Relaxed structures from a DFT study of an adlayer of NH3 on Co/Si-terminated CoSi2(110)

They can include metastable forms and reference structures, such as a clean host or a free molecule. Learned potentials proposed many of the starting structures, and made any amorphous part.

A slab (Co30H3NSi60), relaxed in rev-vdW-DF2 with the first 54 atoms held:
94
Lattice="11.3475 0 0 -3.7825 10.6985 0 0 0 22.5" pbc="T T F"
Co 0 0 6
Si 6.935 0.446 6
Si 9.456 1.337 6
Co 5.043 1.783 6
Si 0.63 2.229 6
Si 3.152 3.12 6
Co -1.261 3.566 6
Si 5.674 4.012 6
Si 8.195 4.904 6
Co 3.783 5.349 6
Si -0.63 5.795 6
Si 1.891 6.687 6
Co -2.522 7.132 6
Si 4.413 7.578 6
Si 6.935 8.47 6
Co 2.522 8.915 6
Si -1.891 9.361 6
Si 0.63 10.253 6
Si 1.261 0.446 7.891
Co 8.195 0.892 7.891
Si 3.783 1.337 7.891
Si 6.304 2.229 7.891
Co 1.891 2.675 7.891
Si 8.826 3.12 7.891
Si 0 4.012 7.891
Co 6.935 4.458 7.891
Si 2.522 4.904 7.891
Si 5.043 5.795 7.891
Co 0.63 6.241 7.891
Si 7.565 6.687 7.891
Si -1.261 7.578 7.891
Co 5.674 8.024 7.891
Si 1.261 8.47 7.891
Si 3.782 9.361 7.891
Co -0.63 9.807 7.891
Si 6.304 10.253 7.891
Co 0 0 9.783
Si 6.935 0.446 9.783
Si 9.456 1.337 9.783
Co 5.043 1.783 9.783
Si 0.63 2.229 9.783
Si 3.152 3.12 9.783
Co -1.261 3.566 9.783
Si 5.674 4.012 9.783
Si 8.195 4.904 9.783
Co 3.783 5.349 9.783
Si -0.63 5.795 9.783
Si 1.891 6.687 9.783
Co -2.522 7.132 9.783
Si 4.413 7.578 9.783
Si 6.935 8.47 9.783
Co 2.522 8.915 9.783
Si -1.891 9.361 9.783
Si 0.63 10.253 9.783
Co 8.176 0.9 11.628
Co 1.91 2.667 11.615
Co 6.93 4.436 11.639
Co 0.629 6.238 11.637
Co -0.628 9.827 11.618
Si 1.251 0.449 11.702
Si 8.842 3.119 11.701
Si 0.003 3.994 11.693
Si 2.532 4.901 11.691
Si 5.039 5.784 11.687
Si 7.577 6.669 11.686
Si -1.264 7.593 11.687
Co 5.676 8.026 11.678
Si 1.261 8.475 11.689
Si 3.765 9.367 11.691
Si 6.302 10.277 11.691
Si 3.829 1.354 11.767
Si 6.254 2.208 11.766
Si 6.991 0.444 13.549
Si 5.705 4.045 13.535
Si 8.202 4.896 13.545
Si -0.619 5.782 13.525
Si 1.885 6.681 13.535
Co -2.508 7.131 13.547
Si 4.347 7.557 13.496
Si 7.002 8.504 13.487
Si 0.564 10.206 13.547
Co -0.003 0.032 13.564
Si 9.414 1.315 13.56
Si 0.697 2.264 13.571
Si 3.074 3.115 13.555
Co -1.247 3.543 13.567
Co 3.786 5.326 13.564
Co 2.5 8.934 13.565
Si -1.857 9.385 13.573
Co 5.038 1.778 13.741
N 4.974 1.784 15.818
H 4.157 1.269 16.157
H 5.809 1.344 16.219
H 4.916 2.738 16.188

A slab (Co30H3NSi60), relaxed in rev-vdW-DF2 with the first 54 atoms held:
94
Lattice="11.3475 0 0 -3.7825 10.6985 0 0 0 22.5" pbc="T T F"
Co 0 0 6
Si 6.935 0.446 6
Si 9.456 1.337 6
Co 5.043 1.783 6
Si 0.63 2.229 6
Si 3.152 3.12 6
Co -1.261 3.566 6
Si 5.674 4.012 6
Si 8.195 4.904 6
Co 3.783 5.349 6
Si -0.63 5.795 6
Si 1.891 6.687 6
Co -2.522 7.132 6
Si 4.413 7.578 6
Si 6.935 8.47 6
Co 2.522 8.915 6
Si -1.891 9.361 6
Si 0.63 10.253 6
Si 1.261 0.446 7.891
Co 8.195 0.892 7.891
Si 3.783 1.337 7.891
Si 6.304 2.229 7.891
Co 1.891 2.675 7.891
Si 8.826 3.12 7.891
Si 0 4.012 7.891
Co 6.935 4.458 7.891
Si 2.522 4.904 7.891
Si 5.043 5.795 7.891
Co 0.63 6.241 7.891
Si 7.565 6.687 7.891
Si -1.261 7.578 7.891
Co 5.674 8.024 7.891
Si 1.261 8.47 7.891
Si 3.782 9.361 7.891
Co -0.63 9.807 7.891
Si 6.304 10.253 7.891
Co 0 0 9.783
Si 6.935 0.446 9.783
Si 9.456 1.337 9.783
Co 5.043 1.783 9.783
Si 0.63 2.229 9.783
Si 3.152 3.12 9.783
Co -1.261 3.566 9.783
Si 5.674 4.012 9.783
Si 8.195 4.904 9.783
Co 3.783 5.349 9.783
Si -0.63 5.795 9.783
Si 1.891 6.687 9.783
Co -2.522 7.132 9.783
Si 4.413 7.578 9.783
Si 6.935 8.47 9.783
Co 2.522 8.915 9.783
Si -1.891 9.361 9.783
Si 0.63 10.253 9.783
Co 1.894 2.695 11.622
Co 6.915 4.466 11.627
Co 0.649 6.233 11.617
Co 5.67 8.003 11.633
Co -0.632 9.804 11.643
Si 1.256 0.461 11.687
Co 8.198 0.894 11.672
Si 3.783 1.343 11.689
Si 6.288 2.234 11.691
Si 8.824 3.143 11.69
Si -0.011 4.016 11.701
Si 7.58 6.685 11.702
Si -1.258 7.559 11.694
Si 1.272 8.467 11.691
Si 3.779 9.351 11.688
Si 6.315 10.235 11.686
Si 2.569 4.922 11.767
Si 4.993 5.776 11.766
Si 6.877 0.431 13.5
Si 9.514 1.369 13.491
Si 3.089 3.076 13.546
Si 4.452 7.614 13.538
Si -1.892 9.344 13.519
Si 0.634 10.253 13.529
Co -3.773 10.696 13.547
Co 5.023 1.803 13.565
Si 0.657 2.249 13.567
Co -1.266 3.598 13.564
Si 5.733 4.011 13.55
Si 8.15 4.879 13.56
Si -0.565 5.829 13.572
Si 1.817 6.683 13.554
Co -2.509 7.108 13.567
Si 6.931 8.458 13.553
Co 2.528 8.894 13.564
Co 3.779 5.347 13.742
N 3.758 5.299 15.819
H 4.207 4.45 16.177
H 2.798 5.317 16.176
H 4.254 6.104 16.214

A slab (Co30H12N4Si60), relaxed in rev-vdW-DF2 with the first 54 atoms held:
106
Lattice="11.3475 0 0 -3.7825 10.6985 0 0 0 22.5" pbc="T T F"
Co 0 0 6
Si 6.935 0.446 6
Si 9.456 1.337 6
Co 5.043 1.783 6
Si 0.63 2.229 6
Si 3.152 3.12 6
Co -1.261 3.566 6
Si 5.674 4.012 6
Si 8.195 4.904 6
Co 3.783 5.349 6
Si -0.63 5.795 6
Si 1.891 6.687 6
Co -2.522 7.132 6
Si 4.413 7.578 6
Si 6.935 8.47 6
Co 2.522 8.915 6
Si -1.891 9.361 6
Si 0.63 10.253 6
Si 1.261 0.446 7.891
Co 8.195 0.892 7.891
Si 3.783 1.337 7.891
Si 6.304 2.229 7.891
Co 1.891 2.675 7.891
Si 8.826 3.12 7.891
Si 0 4.012 7.891
Co 6.935 4.458 7.891
Si 2.522 4.904 7.891
Si 5.043 5.795 7.891
Co 0.63 6.241 7.891
Si 7.565 6.687 7.891
Si -1.261 7.578 7.891
Co 5.674 8.024 7.891
Si 1.261 8.47 7.891
Si 3.782 9.361 7.891
Co -0.63 9.807 7.891
Si 6.304 10.253 7.891
Co 0 0 9.783
Si 6.935 0.446 9.783
Si 9.456 1.337 9.783
Co 5.043 1.783 9.783
Si 0.63 2.229 9.783
Si 3.152 3.12 9.783
Co -1.261 3.566 9.783
Si 5.674 4.012 9.783
Si 8.195 4.904 9.783
Co 3.783 5.349 9.783
Si -0.63 5.795 9.783
Si 1.891 6.687 9.783
Co -2.522 7.132 9.783
Si 4.413 7.578 9.783
Si 6.935 8.47 9.783
Co 2.522 8.915 9.783
Si -1.891 9.361 9.783
Si 0.63 10.253 9.783
Co 8.183 0.906 11.619
Co 1.891 2.675 11.618
Co 6.947 4.443 11.619
Co 0.618 6.255 11.619
Co 5.674 8.024 11.618
Co -0.618 9.792 11.619
Si 1.258 0.433 11.689
Si 3.817 1.344 11.739
Si -0.034 4.005 11.739
Si 2.525 4.917 11.689
Si 5.04 5.782 11.689
Si 7.599 6.693 11.739
Si 3.748 9.354 11.739
Si 6.307 10.266 11.689
Si 6.255 2.219 11.754
Si 8.875 3.13 11.754
Si -1.31 7.569 11.754
Si 1.31 8.479 11.754
Si 7.013 0.486 13.545
Si 0.695 2.21 13.534
Si 3.087 3.139 13.535
Si 8.117 4.863 13.545
Si -0.553 5.835 13.545
Si 4.478 7.56 13.534
Si 6.87 8.488 13.535
Si 0.553 10.212 13.545
Co 0 0 13.572
Si 9.412 1.282 13.562
Si 5.718 4.067 13.562
Co 3.782 5.349 13.572
Si 1.847 6.631 13.562
Si -1.847 9.416 13.562
Co 5.031 1.772 13.704
Co -1.248 3.577 13.704
Co 8.813 7.122 13.704
Co 2.535 8.926 13.704
N 4.916 1.889 15.783
N -1.132 3.462 15.782
N 8.699 7.238 15.783
N 2.653 8.811 15.783
H 4.188 1.259 16.133
H 10.459 2.507 16.07
H 4.676 2.844 16.07
H -0.405 4.094 16.132
H 7.974 6.605 16.133
H 2.893 7.856 16.071
H -2.892 8.193 16.07
H 3.382 9.441 16.131
H 5.811 1.639 16.214
H 9.321 3.709 16.215
H -1.753 6.992 16.214
H 1.759 9.062 16.216

A slab (Co30H12N4Si60), relaxed in rev-vdW-DF2 with the first 54 atoms held:
106
Lattice="11.3475 0 0 -3.7825 10.6985 0 0 0 22.5" pbc="T T F"
Co 0 0 6
Si 6.935 0.446 6
Si 9.456 1.337 6
Co 5.043 1.783 6
Si 0.63 2.229 6
Si 3.152 3.12 6
Co -1.261 3.566 6
Si 5.674 4.012 6
Si 8.195 4.904 6
Co 3.783 5.349 6
Si -0.63 5.795 6
Si 1.891 6.687 6
Co -2.522 7.132 6
Si 4.413 7.578 6
Si 6.935 8.47 6
Co 2.522 8.915 6
Si -1.891 9.361 6
Si 0.63 10.253 6
Si 1.261 0.446 7.891
Co 8.195 0.892 7.891
Si 3.783 1.337 7.891
Si 6.304 2.229 7.891
Co 1.891 2.675 7.891
Si 8.826 3.12 7.891
Si 0 4.012 7.891
Co 6.935 4.458 7.891
Si 2.522 4.904 7.891
Si 5.043 5.795 7.891
Co 0.63 6.241 7.891
Si 7.565 6.687 7.891
Si -1.261 7.578 7.891
Co 5.674 8.024 7.891
Si 1.261 8.47 7.891
Si 3.782 9.361 7.891
Co -0.63 9.807 7.891
Si 6.304 10.253 7.891
Co 0 0 9.783
Si 6.935 0.446 9.783
Si 9.456 1.337 9.783
Co 5.043 1.783 9.783
Si 0.63 2.229 9.783
Si 3.152 3.12 9.783
Co -1.261 3.566 9.783
Si 5.674 4.012 9.783
Si 8.195 4.904 9.783
Co 3.783 5.349 9.783
Si -0.63 5.795 9.783
Si 1.891 6.687 9.783
Co -2.522 7.132 9.783
Si 4.413 7.578 9.783
Si 6.935 8.47 9.783
Co 2.522 8.915 9.783
Si -1.891 9.361 9.783
Si 0.63 10.253 9.783
Co 8.183 0.905 11.619
Co 1.891 2.675 11.618
Co 6.947 4.444 11.619
Co 0.618 6.255 11.619
Co 5.674 8.024 11.618
Co -0.618 9.793 11.619
Si 1.258 0.433 11.69
Si 3.817 1.345 11.739
Si -0.035 4.005 11.739
Si 2.525 4.916 11.689
Si 5.04 5.782 11.69
Si 7.599 6.694 11.739
Si 3.748 9.354 11.739
Si 6.307 10.266 11.69
Si 6.256 2.22 11.754
Si 8.874 3.13 11.754
Si -1.309 7.569 11.754
Si 1.309 8.479 11.754
Si 7.013 0.487 13.547
Si 0.695 2.211 13.535
Si 3.087 3.139 13.533
Si 8.117 4.864 13.546
Si -0.552 5.836 13.546
Si 4.477 7.56 13.534
Si 6.87 8.488 13.534
Si 0.552 10.213 13.546
Co -0.001 0 13.573
Si 9.412 1.283 13.562
Si 5.718 4.068 13.562
Co 3.782 5.349 13.573
Si 1.847 6.632 13.562
Si -1.847 9.417 13.562
Co 5.031 1.774 13.703
Co -1.249 3.577 13.703
Co 8.814 7.123 13.703
Co 2.534 8.926 13.702
N 4.912 1.893 15.783
N -1.134 3.463 15.783
N 8.699 7.241 15.783
N 2.651 8.812 15.782
H 4.167 1.282 16.128
H 10.43 2.504 16.075
H 4.696 2.854 16.07
H -0.39 4.077 16.128
H 7.955 6.629 16.131
H 2.867 7.852 16.075
H -2.866 8.202 16.071
H 3.396 9.424 16.126
H 5.797 1.62 16.219
H 9.327 3.737 16.215
H -1.762 6.969 16.217
H 1.765 9.087 16.216

A slab (Co30H12N4Si60), relaxed in rev-vdW-DF2 with the first 54 atoms held:
106
Lattice="11.3475 0 0 -3.7825 10.6985 0 0 0 22.5" pbc="T T F"
Co 0 0 6
Si 6.935 0.446 6
Si 9.456 1.337 6
Co 5.043 1.783 6
Si 0.63 2.229 6
Si 3.152 3.12 6
Co -1.261 3.566 6
Si 5.674 4.012 6
Si 8.195 4.904 6
Co 3.783 5.349 6
Si -0.63 5.795 6
Si 1.891 6.687 6
Co -2.522 7.132 6
Si 4.413 7.578 6
Si 6.935 8.47 6
Co 2.522 8.915 6
Si -1.891 9.361 6
Si 0.63 10.253 6
Si 1.261 0.446 7.891
Co 8.195 0.892 7.891
Si 3.783 1.337 7.891
Si 6.304 2.229 7.891
Co 1.891 2.675 7.891
Si 8.826 3.12 7.891
Si 0 4.012 7.891
Co 6.935 4.458 7.891
Si 2.522 4.904 7.891
Si 5.043 5.795 7.891
Co 0.63 6.241 7.891
Si 7.565 6.687 7.891
Si -1.261 7.578 7.891
Co 5.674 8.024 7.891
Si 1.261 8.47 7.891
Si 3.782 9.361 7.891
Co -0.63 9.807 7.891
Si 6.304 10.253 7.891
Co 0 0 9.783
Si 6.935 0.446 9.783
Si 9.456 1.337 9.783
Co 5.043 1.783 9.783
Si 0.63 2.229 9.783
Si 3.152 3.12 9.783
Co -1.261 3.566 9.783
Si 5.674 4.012 9.783
Si 8.195 4.904 9.783
Co 3.783 5.349 9.783
Si -0.63 5.795 9.783
Si 1.891 6.687 9.783
Co -2.522 7.132 9.783
Si 4.413 7.578 9.783
Si 6.935 8.47 9.783
Co 2.522 8.915 9.783
Si -1.891 9.361 9.783
Si 0.63 10.253 9.783
Co 8.195 0.892 11.619
Co 1.891 2.662 11.614
Co 6.945 4.435 11.626
Co 0.63 6.241 11.618
Co 5.663 8.046 11.626
Co -0.63 9.82 11.614
Si -0.031 3.997 11.737
Si 2.533 4.898 11.687
Si 5.039 5.793 11.68
Si 7.569 6.688 11.68
Si -1.272 7.584 11.687
Si 1.292 8.485 11.737
Si 1.22 0.426 11.753
Si 3.823 1.357 11.752
Si 6.268 2.202 11.754
Si 8.876 3.122 11.754
Si 3.732 9.36 11.754
Si 6.34 10.28 11.753
Si 0.724 2.258 13.546
Si 5.704 4.061 13.533
Si 8.153 4.918 13.533
Si -0.595 5.852 13.535
Si 1.856 6.629 13.534
Si 4.455 7.564 13.534
Si 6.905 8.42 13.532
Si 0.537 10.224 13.544
Si 7.025 0.479 13.574
Si 9.366 1.304 13.573
Si 3.083 3.128 13.561
Co 3.786 5.345 13.565
Co 8.822 7.136 13.565
Si -1.823 9.354 13.562
Co -0.003 0.01 13.71
Co 5.046 1.773 13.71
Co -1.241 3.557 13.7
Co 2.501 8.924 13.7
N 5.006 1.913 15.792
N -1.234 3.716 15.781
N 2.483 8.762 15.781
N 7.595 10.565 15.792
H 4.644 2.83 16.08
H -0.274 3.669 16.137
H 9.71 4.615 16.069
H 2.888 7.864 16.07
H 1.52 8.804 16.129
H -3.384 9.651 16.079
H 0.63 0.594 16.193
H 4.398 1.19 16.188
H 5.948 1.804 16.18
H 9.562 2.966 16.21
H 3.028 9.514 16.215
H 6.651 10.665 16.176

A slab (Co30H12N4Si60), relaxed in rev-vdW-DF2 with the first 54 atoms held:
106
Lattice="11.3475 0 0 -3.7825 10.6985 0 0 0 22.5" pbc="T T F"
Co 0 0 6
Si 6.935 0.446 6
Si 9.456 1.337 6
Co 5.043 1.783 6
Si 0.63 2.229 6
Si 3.152 3.12 6
Co -1.261 3.566 6
Si 5.674 4.012 6
Si 8.195 4.904 6
Co 3.783 5.349 6
Si -0.63 5.795 6
Si 1.891 6.687 6
Co -2.522 7.132 6
Si 4.413 7.578 6
Si 6.935 8.47 6
Co 2.522 8.915 6
Si -1.891 9.361 6
Si 0.63 10.253 6
Si 1.261 0.446 7.891
Co 8.195 0.892 7.891
Si 3.783 1.337 7.891
Si 6.304 2.229 7.891
Co 1.891 2.675 7.891
Si 8.826 3.12 7.891
Si 0 4.012 7.891
Co 6.935 4.458 7.891
Si 2.522 4.904 7.891
Si 5.043 5.795 7.891
Co 0.63 6.241 7.891
Si 7.565 6.687 7.891
Si -1.261 7.578 7.891
Co 5.674 8.024 7.891
Si 1.261 8.47 7.891
Si 3.782 9.361 7.891
Co -0.63 9.807 7.891
Si 6.304 10.253 7.891
Co 0 0 9.783
Si 6.935 0.446 9.783
Si 9.456 1.337 9.783
Co 5.043 1.783 9.783
Si 0.63 2.229 9.783
Si 3.152 3.12 9.783
Co -1.261 3.566 9.783
Si 5.674 4.012 9.783
Si 8.195 4.904 9.783
Co 3.783 5.349 9.783
Si -0.63 5.795 9.783
Si 1.891 6.687 9.783
Co -2.522 7.132 9.783
Si 4.413 7.578 9.783
Si 6.935 8.47 9.783
Co 2.522 8.915 9.783
Si -1.891 9.361 9.783
Si 0.63 10.253 9.783
Co 8.195 0.892 11.619
Co 1.881 2.697 11.625
Co 6.934 4.471 11.615
Co 0.63 6.241 11.619
Co 5.674 8.011 11.615
Co -0.62 9.784 11.626
Si 1.257 0.444 11.68
Si 3.787 1.339 11.679
Si 6.293 2.235 11.688
Si 8.857 3.136 11.737
Si 3.752 9.346 11.737
Si 6.315 10.247 11.688
Si -0.05 4.01 11.754
Si 2.558 4.93 11.753
Si 5.002 5.776 11.753
Si 7.606 6.706 11.753
Si -1.297 7.551 11.753
Si 1.311 8.472 11.753
Si 6.969 0.504 13.534
Si 9.422 1.28 13.534
Si 0.673 2.215 13.534
Si 3.121 3.07 13.532
Si 8.102 4.875 13.544
Si 4.506 7.606 13.546
Si -1.86 9.411 13.534
Si 0.588 10.267 13.534
Co 5.039 1.787 13.565
Si 5.741 4.005 13.563
Si -0.54 5.829 13.574
Si 1.8 6.654 13.573
Si 6.867 8.477 13.562
Co -3.778 10.695 13.565
Co 10.066 3.576 13.7
Co 3.778 5.36 13.71
Co -2.519 7.122 13.71
Co 2.542 8.906 13.7
N 10.047 3.415 15.781
N 3.804 5.214 15.792
N -2.56 7.263 15.792
N 2.56 9.068 15.781
H -0.872 2.529 16.072
H 9.083 3.433 16.128
H 4.137 4.287 16.08
H 8.449 8.188 16.079
H 3.524 9.037 16.129
H 2.146 9.961 16.071
H -0.776 4.181 16.215
H 2.862 5.347 16.173
H 4.428 5.919 16.195
H 8.159 6.556 16.186
H -1.622 7.129 16.182
H 2.024 8.311 16.215

A slab (Co30H18N6Si60), relaxed in rev-vdW-DF2 with the first 54 atoms held:
114
Lattice="11.3475 0 0 -3.7825 10.6985 0 0 0 22.5" pbc="T T F"
Co 0 0 6
Si 6.935 0.446 6
Si 9.456 1.337 6
Co 5.043 1.783 6
Si 0.63 2.229 6
Si 3.152 3.12 6
Co -1.261 3.566 6
Si 5.674 4.012 6
Si 8.195 4.904 6
Co 3.783 5.349 6
Si -0.63 5.795 6
Si 1.891 6.687 6
Co -2.522 7.132 6
Si 4.413 7.578 6
Si 6.935 8.47 6
Co 2.522 8.915 6
Si -1.891 9.361 6
Si 0.63 10.253 6
Si 1.261 0.446 7.891
Co 8.195 0.892 7.891
Si 3.783 1.337 7.891
Si 6.304 2.229 7.891
Co 1.891 2.675 7.891
Si 8.826 3.12 7.891
Si 0 4.012 7.891
Co 6.935 4.458 7.891
Si 2.522 4.904 7.891
Si 5.043 5.795 7.891
Co 0.63 6.241 7.891
Si 7.565 6.687 7.891
Si -1.261 7.578 7.891
Co 5.674 8.024 7.891
Si 1.261 8.47 7.891
Si 3.782 9.361 7.891
Co -0.63 9.807 7.891
Si 6.304 10.253 7.891
Co 0 0 9.783
Si 6.935 0.446 9.783
Si 9.456 1.337 9.783
Co 5.043 1.783 9.783
Si 0.63 2.229 9.783
Si 3.152 3.12 9.783
Co -1.261 3.566 9.783
Si 5.674 4.012 9.783
Si 8.195 4.904 9.783
Co 3.783 5.349 9.783
Si -0.63 5.795 9.783
Si 1.891 6.687 9.783
Co -2.522 7.132 9.783
Si 4.413 7.578 9.783
Si 6.935 8.47 9.783
Co 2.522 8.915 9.783
Si -1.891 9.361 9.783
Si 0.63 10.253 9.783
Co 8.195 0.893 11.611
Co 1.891 2.676 11.609
Co 6.934 4.458 11.61
Co 0.63 6.242 11.611
Co 5.673 8.025 11.609
Co -0.631 9.807 11.61
Si 1.224 0.434 11.738
Si 3.819 1.351 11.738
Si 6.266 2.217 11.739
Si 8.863 3.134 11.739
Si -0.038 4.001 11.739
Si 2.558 4.918 11.738
Si 5.006 5.783 11.738
Si 7.601 6.7 11.739
Si -1.299 7.566 11.739
Si 1.298 8.484 11.739
Si 3.745 9.35 11.739
Si 6.341 10.268 11.738
Si 7.016 0.481 13.548
Si 9.374 1.303 13.549
Si 0.713 2.264 13.544
Si 3.069 3.089 13.546
Si 5.756 4.044 13.548
Si 8.113 4.868 13.546
Si -0.549 5.831 13.548
Si 1.809 6.653 13.549
Si 4.495 7.613 13.545
Si 6.851 8.439 13.546
Si -1.809 9.393 13.548
Si 0.548 10.217 13.547
Co 0.001 0 13.694
Co 5.041 1.783 13.694
Co -1.26 3.566 13.695
Co 3.783 5.349 13.694
Co 8.824 7.132 13.694
Co 2.522 8.915 13.695
N 5.029 1.76 15.796
N -1.248 3.553 15.797
N 3.803 5.339 15.796
N 8.808 7.107 15.796
N 2.532 8.902 15.797
N -3.758 10.69 15.796
H 0.638 0.741 16.135
H 4.094 2.009 16.137
H -0.676 4.333 16.141
H 4.42 6.085 16.137
H 7.877 7.374 16.136
H 3.115 9.673 16.142
H 10.423 0.135 16.159
H 5.258 0.836 16.177
H 5.716 2.431 16.159
H -0.854 2.688 16.18
H 9.141 3.648 16.153
H 4.148 4.453 16.179
H 2.853 5.49 16.156
H 9.017 6.178 16.175
H -1.841 7.764 16.162
H 2.912 8.031 16.181
H 1.575 9.011 16.152
H -3.404 9.807 16.178

A slab (Co30H18N6Si60), relaxed in rev-vdW-DF2 with the first 54 atoms held:
114
Lattice="11.3475 0 0 -3.7825 10.6985 0 0 0 22.5" pbc="T T F"
Co 0 0 6
Si 6.935 0.446 6
Si 9.456 1.337 6
Co 5.043 1.783 6
Si 0.63 2.229 6
Si 3.152 3.12 6
Co -1.261 3.566 6
Si 5.674 4.012 6
Si 8.195 4.904 6
Co 3.783 5.349 6
Si -0.63 5.795 6
Si 1.891 6.687 6
Co -2.522 7.132 6
Si 4.413 7.578 6
Si 6.935 8.47 6
Co 2.522 8.915 6
Si -1.891 9.361 6
Si 0.63 10.253 6
Si 1.261 0.446 7.891
Co 8.195 0.892 7.891
Si 3.783 1.337 7.891
Si 6.304 2.229 7.891
Co 1.891 2.675 7.891
Si 8.826 3.12 7.891
Si 0 4.012 7.891
Co 6.935 4.458 7.891
Si 2.522 4.904 7.891
Si 5.043 5.795 7.891
Co 0.63 6.241 7.891
Si 7.565 6.687 7.891
Si -1.261 7.578 7.891
Co 5.674 8.024 7.891
Si 1.261 8.47 7.891
Si 3.782 9.361 7.891
Co -0.63 9.807 7.891
Si 6.304 10.253 7.891
Co 0 0 9.783
Si 6.935 0.446 9.783
Si 9.456 1.337 9.783
Co 5.043 1.783 9.783
Si 0.63 2.229 9.783
Si 3.152 3.12 9.783
Co -1.261 3.566 9.783
Si 5.674 4.012 9.783
Si 8.195 4.904 9.783
Co 3.783 5.349 9.783
Si -0.63 5.795 9.783
Si 1.891 6.687 9.783
Co -2.522 7.132 9.783
Si 4.413 7.578 9.783
Si 6.935 8.47 9.783
Co 2.522 8.915 9.783
Si -1.891 9.361 9.783
Si 0.63 10.253 9.783
Co 8.196 0.891 11.61
Co 1.891 2.675 11.61
Co 6.934 4.458 11.61
Co 0.63 6.241 11.61
Co 5.674 8.024 11.611
Co -0.63 9.807 11.61
Si 1.225 0.432 11.738
Si 3.819 1.352 11.738
Si 6.267 2.217 11.738
Si 8.863 3.132 11.738
Si -0.037 3.998 11.738
Si 2.558 4.918 11.739
Si 5.005 5.784 11.739
Si 7.602 6.699 11.739
Si -1.298 7.563 11.739
Si 1.298 8.484 11.738
Si 3.745 9.349 11.739
Si 6.343 10.264 11.739
Si 7.015 0.484 13.546
Si 9.377 1.295 13.547
Si 0.713 2.262 13.547
Si 3.069 3.09 13.546
Si 5.753 4.053 13.547
Si 8.114 4.867 13.545
Si -0.546 5.822 13.549
Si 1.807 6.659 13.546
Si 4.494 7.616 13.548
Si 6.853 8.433 13.55
Si -1.806 9.389 13.544
Si 0.546 10.225 13.548
Co 5.043 1.788 13.694
Co 10.086 3.561 13.694
Co 3.78 5.353 13.694
Co -2.521 7.128 13.694
Co 2.52 8.92 13.694
Co -3.778 10.695 13.694
N 0.03 0.02 15.796
N 5.056 1.779 15.796
N 10.058 3.566 15.796
N 3.765 5.336 15.796
N 8.819 7.139 15.796
N 2.527 8.91 15.796
H 5.638 2.553 16.138
H 9.474 2.791 16.131
H 2.813 5.513 16.136
H 8.139 6.454 16.145
H -1.593 6.903 16.148
H 1.591 9.142 16.147
H 3.204 9.598 16.144
H -2.799 10.531 16.129
H -0.259 0.925 16.18
H 5.443 0.911 16.179
H 4.101 1.885 16.155
H -0.336 3.458 16.162
H 4.069 4.436 16.181
H 9.668 4.432 16.179
H 4.396 6.061 16.156
H 2.783 7.995 16.18
H -2.78 8.056 16.179
H 6.958 10.002 16.163

A slab (Co30H18N6Si60), relaxed in rev-vdW-DF2 with the first 54 atoms held:
114
Lattice="11.3475 0 0 -3.7825 10.6985 0 0 0 22.5" pbc="T T F"
Co 0 0 6
Si 6.935 0.446 6
Si 9.456 1.337 6
Co 5.043 1.783 6
Si 0.63 2.229 6
Si 3.152 3.12 6
Co -1.261 3.566 6
Si 5.674 4.012 6
Si 8.195 4.904 6
Co 3.783 5.349 6
Si -0.63 5.795 6
Si 1.891 6.687 6
Co -2.522 7.132 6
Si 4.413 7.578 6
Si 6.935 8.47 6
Co 2.522 8.915 6
Si -1.891 9.361 6
Si 0.63 10.253 6
Si 1.261 0.446 7.891
Co 8.195 0.892 7.891
Si 3.783 1.337 7.891
Si 6.304 2.229 7.891
Co 1.891 2.675 7.891
Si 8.826 3.12 7.891
Si 0 4.012 7.891
Co 6.935 4.458 7.891
Si 2.522 4.904 7.891
Si 5.043 5.795 7.891
Co 0.63 6.241 7.891
Si 7.565 6.687 7.891
Si -1.261 7.578 7.891
Co 5.674 8.024 7.891
Si 1.261 8.47 7.891
Si 3.782 9.361 7.891
Co -0.63 9.807 7.891
Si 6.304 10.253 7.891
Co 0 0 9.783
Si 6.935 0.446 9.783
Si 9.456 1.337 9.783
Co 5.043 1.783 9.783
Si 0.63 2.229 9.783
Si 3.152 3.12 9.783
Co -1.261 3.566 9.783
Si 5.674 4.012 9.783
Si 8.195 4.904 9.783
Co 3.783 5.349 9.783
Si -0.63 5.795 9.783
Si 1.891 6.687 9.783
Co -2.522 7.132 9.783
Si 4.413 7.578 9.783
Si 6.935 8.47 9.783
Co 2.522 8.915 9.783
Si -1.891 9.361 9.783
Si 0.63 10.253 9.783
Co 8.194 0.891 11.611
Co 1.892 2.674 11.61
Co 6.936 4.455 11.61
Co 0.632 6.239 11.61
Co 5.675 8.023 11.609
Co -0.631 9.805 11.61
Si 1.224 0.431 11.738
Si 3.819 1.35 11.739
Si 6.266 2.213 11.739
Si 8.864 3.132 11.739
Si -0.036 3.997 11.739
Si 2.561 4.915 11.738
Si 5.008 5.78 11.738
Si 7.603 6.697 11.738
Si -1.297 7.564 11.738
Si 1.299 8.48 11.739
Si 3.745 9.348 11.737
Si 6.341 10.265 11.739
Si 9.372 1.307 13.547
Si 0.715 2.258 13.547
Si 3.069 3.093 13.549
Si 5.76 4.04 13.546
Si 8.116 4.867 13.549
Si -0.547 5.83 13.544
Si 1.812 6.648 13.549
Si 4.494 7.617 13.543
Si 6.854 8.432 13.544
Si -1.811 9.397 13.55
Si 0.548 10.216 13.542
Si 7.014 0.48 13.551
Co 11.345 -0.001 13.694
Co 5.04 1.782 13.695
Co -1.258 3.566 13.695
Co 3.788 5.351 13.695
Co -2.52 7.132 13.694
Co 2.522 8.915 13.694
N 11.298 0.003 15.796
N 4.992 1.779 15.796
N -1.234 3.596 15.796
N 3.836 5.392 15.796
N -2.515 7.149 15.795
N 2.502 8.922 15.796
H 4.391 1.012 16.118
H -0.324 3.261 16.133
H 4.732 5.013 16.124
H 8.258 6.375 16.149
H -1.555 7.048 16.142
H 2.022 8.081 16.137
H 6.96 9.902 16.123
H 10.86 0.85 16.171
H 5.938 1.654 16.174
H 4.607 2.648 16.179
H 9.369 2.997 16.171
H -1.364 4.542 16.168
H 3.066 4.839 16.189
H 3.766 6.349 16.157
H 8.45 8.019 16.179
H 3.461 8.939 16.161
H 2.002 9.732 16.174
H -2.882 10.636 16.177
